Relaxed surfaces of Y3CuGeS7 (P63)

Miller indices refer to the conventional cell with roughly a = 9.9 Å, c = 5.8 Å. A slab's termination, or an adsorbate's site, needn't be the most stable one. Unless it was free, the lattice is the bulk crystal's, which may come from another functional.

A (10-10) slab (4 Cu, 4 Ge, 28 S and 12 Y atoms), relaxed in r2SCAN:
48
Lattice="5.8555 0 0 0 9.8436 0 0 0 31.979" pbc="T T F"
S 1.32 3.223 7.676
S 1.314 6.9 8.095
Ge 0.496 4.92 8.778
S 4.162 4.965 8.913
Y 0.182 9.288 8.981
S 2.851 9.652 9.317
Y 2.854 2.654 9.839
S 5.575 1.745 10.365
Y 2.933 6.927 10.486
S 1.366 4.728 10.887
S 5.626 7.807 10.995
Cu 2.648 0.022 11.567
Cu 5.458 0.04 11.779
S 2.657 2.045 12.544
S 4.352 5.232 12.594
Y 0.011 2.9 12.851
S 2.684 8.132 12.988
Y 0.054 7.431 13.695
S 5.611 0.311 13.962
S 1.23 4.925 14.592
Ge 3.42 4.932 14.579
Y 2.93 0.446 14.743
S 4.358 3.059 15.314
S 4.36 6.522 15.83
S 1.432 8.244 16.149
S 1.43 1.863 16.665
Y 0.002 4.476 17.236
Ge 0.492 9.834 17.4
S 4.158 9.84 17.387
S 2.684 4.611 18.017
Y 2.982 7.335 18.284
S 5.612 6.633 18.991
Y 2.939 2.021 19.128
S 5.585 2.877 19.435
S 1.425 9.534 19.385
Cu 2.53 4.882 20.2
Cu 5.576 4.9 20.412
S 2.698 6.958 20.984
S 4.294 0.193 21.092
Y 0.005 7.838 21.493
S 2.648 3.177 21.614
Y 5.781 2.267 22.14
S 5.779 5.113 22.662
Y 3.11 5.477 22.998
S 1.234 9.801 23.066
Ge 3.424 0.002 23.201
S 4.242 7.865 23.884
S 4.248 1.699 24.303

A (10-10) slab (4 Cu, 4 Ge, 28 S and 12 Y atoms), relaxed in r2SCAN:
48
Lattice="5.8555 0 0 0 9.8436 0 0 0 32.3497" pbc="T T F"
Cu 1.481 0.08 8.354
S 2.497 2.052 8.539
S 4.571 5.108 8.499
S 2.556 8.049 8.793
Y 0.1 2.772 9.238
S 5.432 0.14 9.545
Y 0.191 7.355 9.642
Ge 3.571 4.908 10.463
S 1.371 4.92 10.57
Y 3.037 0.329 10.654
S 4.357 3.036 11.417
S 4.423 6.514 11.747
S 1.478 8.246 12.078
S 1.453 1.845 12.476
Y 0.097 4.523 13.146
Ge 0.543 0.003 13.309
S 4.21 9.829 13.327
S 2.721 4.66 14
Y 3.001 7.359 14.284
S 5.657 6.71 14.861
Y 2.999 2.075 14.974
S 5.659 2.867 15.3
S 1.487 9.587 15.307
Cu 2.601 4.931 16.192
Cu 5.528 4.913 16.158
S 4.415 0.256 17.043
S 2.732 6.977 17.05
Y 0.071 7.769 17.376
S 2.729 3.133 17.488
Y 0.073 2.485 18.065
S 5.649 5.184 18.349
S 1.282 0.014 19.022
Ge 3.47 9.841 19.041
Y 3.025 5.321 19.203
S 4.381 7.999 19.874
S 4.405 1.598 20.271
S 1.495 3.33 20.603
S 1.429 6.808 20.932
Y 0.11 9.514 21.696
S 4.299 4.924 21.78
Ge 0.644 4.936 21.887
Y 3.119 2.489 22.707
S 2.504 9.703 22.805
Y 3.028 7.072 23.112
S 5.484 1.795 23.557
S 5.425 7.792 23.81
S 1.643 4.736 23.85
Cu 4.409 9.763 23.996

A (10-11) slab (6 Cu, 6 Ge, 42 S and 18 Y atoms), relaxed in r2SCAN with the first 33 atoms held:
72
Lattice="9.8436 0 0 4.9218 10.3421 0 0 0 30.9229" pbc="T T F"
Y 7.411 3.231 12.013
Y 2.857 2.624 12.43
S 4.922 4.698 12.477
Cu 9.844 1.446 12.761
S 9.844 8.698 13.281
S 7.801 0.804 13.352
S 1.769 0.413 13.62
Y 10.269 5.844 13.77
Ge 4.922 5.939 14.284
S 6.518 7.485 14.352
S 8.075 4.275 14.519
S 12.898 7.097 14.619
S 4.65 1.773 14.724
S 2.042 3.885 14.787
Y 14.34 9.494 14.815
Ge 9.844 9.939 15.088
Cu 9.844 3.103 15.174
Y 6.986 2.371 16.155
S 5.194 4.818 16.184
S 11.712 9.836 16.289
S 10.117 6.645 16.443
S 9.57 1.359 16.522
Y 2.432 1.764 16.572
S 8.248 9.448 16.556
Y 7.411 6.546 16.839
Y 2.857 5.939 17.256
S 4.922 8.013 17.303
Cu 9.844 4.761 17.587
S 4.922 1.671 18.108
S 7.801 4.119 18.178
S 11.613 3.729 18.446
Y 10.269 9.159 18.596
Ge 4.922 9.254 19.11
S 4.884 1.452 7.485
S 9.831 5.225 8.421
Ge 4.939 2.583 9.194
Y 10.36 2.736 9.381
S 6.385 4.304 9.516
S 3.032 3.811 9.716
S 9.492 8.72 9.73
S 8.167 1.243 9.793
Ge 9.808 6.559 10.104
S 2.041 0.733 10.218
Y 4.412 5.978 10.252
Cu 14.745 10.304 10.456
Y 11.729 9.646 11.185
S 5.189 1.583 11.306
S 11.724 6.706 11.335
S 4.754 8.342 11.439
S 8.231 6.173 11.688
Y 7.451 8.9 11.702
S 10.155 3.508 11.903
S 1.569 0.446 19.337
S 8.13 7.503 19.363
S 7.965 0.034 19.49
Y 9.328 2.432 19.456
S 11.864 7.106 19.539
S 4.742 4.939 19.738
Ge 4.969 2.715 20.136
Cu 9.86 6.258 20.06
Y 7.17 5.447 20.96
S 5.194 8.073 21.016
Y 2.39 4.794 21.131
S 6.892 2.694 21.23
S 9.636 4.382 21.304
Y 7.608 9.288 21.44
S 10.152 9.624 21.368
S 3.308 2.267 21.555
Y 12.5 8.615 21.666
Cu 9.91 7.501 22.555
S 7.755 7.168 22.961
S 11.899 6.596 23.108

A (11-22) slab (10 Cu, 10 Ge, 70 S and 30 Y atoms), relaxed in r2SCAN with the first 47 atoms held:
120
Lattice="11.4535 0 0 0 17.0497 0 0 0 28.2995" pbc="T T F"
Y 6.868 5.471 11.857
S 9.559 13.444 11.896
S 3.599 12.602 12.035
Ge 1.751 11.366 12.05
Ge 7.478 14.208 12.05
S 11.302 1.337 12.312
S 5.34 7.661 12.452
Y 5.459 1.159 12.695
S 7.854 2.842 12.682
S 2.127 5.683 12.682
S 2.461 9.367 12.712
Y 10.821 6.63 12.913
S 10.347 9.388 12.88
Y 5.143 10.42 12.883
S 4.386 15.713 13.019
S 7.72 16.208 12.99
Y 10.505 15.891 13.101
S 6.582 12.973 13.667
Cu 2.802 0 13.817
S 3.1 2.201 13.784
Cu 8.529 8.525 13.817
S 0.622 12.131 13.806
Y 9.096 11.579 13.939
S 8.357 6.324 14.064
S 5.329 4.919 14.413
Y 2.638 13.996 14.374
Ge 8.974 2.842 14.566
S 10.822 4.077 14.552
Ge 3.248 5.683 14.566
S 7.072 9.862 14.828
S 1.11 16.186 14.968
S 9.685 0.842 15.228
Y 1.229 9.684 15.212
S 3.624 11.366 15.199
S 9.35 14.208 15.199
S 6.117 0.863 15.396
Y 0.913 1.895 15.4
Y 6.591 15.154 15.429
S 0.156 7.188 15.536
S 3.49 7.683 15.506
Y 6.275 7.366 15.617
S 2.352 4.448 16.183
Cu 4.299 0 16.334
S 7.845 3.606 16.322
Cu 10.026 8.525 16.334
S 10.324 10.725 16.3
Y 4.866 3.054 16.455
S 4.745 2.504 7.589
S 10.448 5.866 7.564
Y 2.669 0.909 8.13
S 7.798 9.189 8.085
Y 7.979 6.541 8.414
S 1.782 15.409 8.354
S 4.162 11.709 8.539
S 9.383 12.122 8.589
S 0.452 2.016 8.816
Cu 5.862 8.597 9.072
Y 6.799 11.566 9.078
Cu 0.16 16.855 9.065
S 2.283 5.083 9.25
S 7.8 3.91 9.323
S 5.468 6.429 9.287
Ge 5.895 2.694 9.43
Ge 0.176 5.765 9.368
Y 11.033 13.934 9.628
S 4.44 10.089 9.866
S 9.752 16.223 10.038
Y 9.801 9.784 10.11
S 6.787 0.831 10.194
S 0.66 11.403 10.167
S 6.277 14.109 10.195
S 0.526 7.787 10.314
Y 9.466 1.872 10.367
Y 3.537 14.906 10.521
S 3.352 0.669 10.611
Y 3.275 7.321 10.603
S 8.784 7.134 10.829
S 10.854 4.465 11.073
Y 1.888 3.093 11.246
S 4.833 3.589 11.224
Cu 7.143 8.52 11.445
S 7.571 10.701 11.494
Cu 1.4 17.014 11.456
S 1.188 14.802 11.821
S 4.021 14.883 16.554
Y 9.944 5.298 16.855
S 6.48 12.526 17.089
Ge 4.62 11.227 17.225
S 0.937 13.614 17.163
S 2.841 1.384 17.275
Ge 10.234 14.309 17.268
S 8.333 7.588 17.456
Y 8.424 1.199 17.6
Y 8.063 10.42 17.71
S 10.896 2.819 17.784
S 5.123 5.651 17.806
Y 2.263 6.547 17.853
S 1.798 9.31 17.941
S 5.516 9.321 17.878
S 7.246 15.784 18.033
Y 1.788 16.13 18.076
S 10.533 16.313 18.175
Y 0.289 11.439 18.576
S 9.435 12.887 18.794
Y 5.22 14.189 18.8
Cu 5.671 0.039 18.899
S 6.016 2.212 18.88
Cu 11.443 8.5 18.883
S 3.487 12.128 18.937
S 11.311 6.303 19.09
S 8.383 4.672 19.537
Ge 6.482 5.659 19.487
S 2.494 4.252 19.64
Y 3.465 1.85 19.847
S 9.896 9.801 19.87
Ge 0.31 3.136 20.024
Y 9.058 7.289 20.014
S 3.923 16.137 19.97
S 1.105 0.931 20.322
S 6.445 7.223 20.916

A (10-12) slab (8 Cu, 8 Ge, 56 S and 24 Y atoms), relaxed in r2SCAN with the first 38 atoms held:
96
Lattice="9.8436 0 0 0 18.0271 0 0 0 26.2052" pbc="T T F"
Cu 0 0.829 11.038
Y 2.857 2.053 11.035
Cu 4.922 9.843 11.038
S 1.868 6.067 11.146
S 8.248 5.622 11.299
S 7.801 0.053 11.436
S 1.596 14.285 11.42
S 4.922 4.039 11.635
S 7.976 13.839 11.573
S 1.769 17.632 11.589
Y 2.064 8.875 11.787
S 4.648 7.802 11.87
Y 7.354 8.178 12.027
Y 9.418 16.096 12.403
S 0.272 11.225 12.47
Ge 4.922 16.452 12.785
S 4.65 0.619 13.017
Y 0.425 4.797 13.188
S 5.195 12.915 13.209
S 8.075 3.085 13.49
S 0 7.677 13.481
S 2.042 2.637 13.644
Y 2.49 12.714 13.564
Ge 4.922 4.751 13.708
Cu 0 1.78 13.807
Cu 4.922 10.794 13.807
Y 7.779 12.018 13.804
S 6.79 16.032 13.915
S 3.326 15.586 14.068
S 6.518 6.222 14.189
S 2.879 10.017 14.205
S 3.054 5.777 14.342
S 6.691 9.569 14.358
S 0 14.003 14.404
Y 6.986 0.812 14.556
S 9.57 17.766 14.639
Y 2.432 0.116 14.796
Y 4.497 8.034 15.172
Ge 4.889 2.708 7.748
S 9.811 5.567 7.872
S 8.134 1.398 8.048
S 5.522 11.199 7.982
S 5.703 14.571 7.975
Y 0.581 2.892 8.14
S 2.023 0.59 8.219
S 3.673 14.057 8.265
Cu 9.758 17.961 8.396
Cu 4.974 9.082 8.521
Y 2.894 11.127 8.453
S 6.292 4.397 8.564
S 2.86 8.516 8.742
S 3.035 3.856 8.76
Y 7.777 10.021 8.818
S 0.125 11.961 8.794
S 6.619 7.728 9.047
S 9.34 15.899 9.096
Y 6.917 17.18 9.13
Y 2.139 16.216 9.379
S 5.125 1.221 9.645
Y 4.407 6.095 9.651
Ge 9.842 6.316 9.88
S 9.629 8.559 10.224
Y 5.462 13.023 10.32
Y 7.266 2.819 10.514
S 0.257 3.002 10.722
S 4.909 15.791 10.705
Ge 0.013 12.777 10.869
S 3.274 11.364 10.982
S 6.987 10.771 11.183
S 5.194 3.06 15.119
Ge 0.041 8.156 15.672
S 9.624 10.401 15.675
Y 5.398 14.715 15.783
S 0.256 4.736 16.032
Y 7.413 4.509 16.079
S 3.279 13.041 16.21
Y 2.868 3.836 16.332
S 6.942 12.571 16.354
S 4.978 17.804 16.381
Cu 4.943 11.658 16.549
Cu 0.005 2.662 16.717
Ge 0.055 14.405 16.706
S 1.929 7.969 16.816
S 8.165 7.438 16.937
Y 2.122 10.767 16.917
Y 7.31 10.013 16.961
S 7.768 1.833 17.102
S 1.648 15.952 17.086
S 1.787 1.434 17.152
S 7.996 15.57 17.256
Y 9.586 17.702 17.302
S 4.715 9.626 17.446
S 5.22 5.1 17.757
S 0.362 12.663 18.033
Ge 5.666 0.997 18.23
S 4.459 3.274 18.449
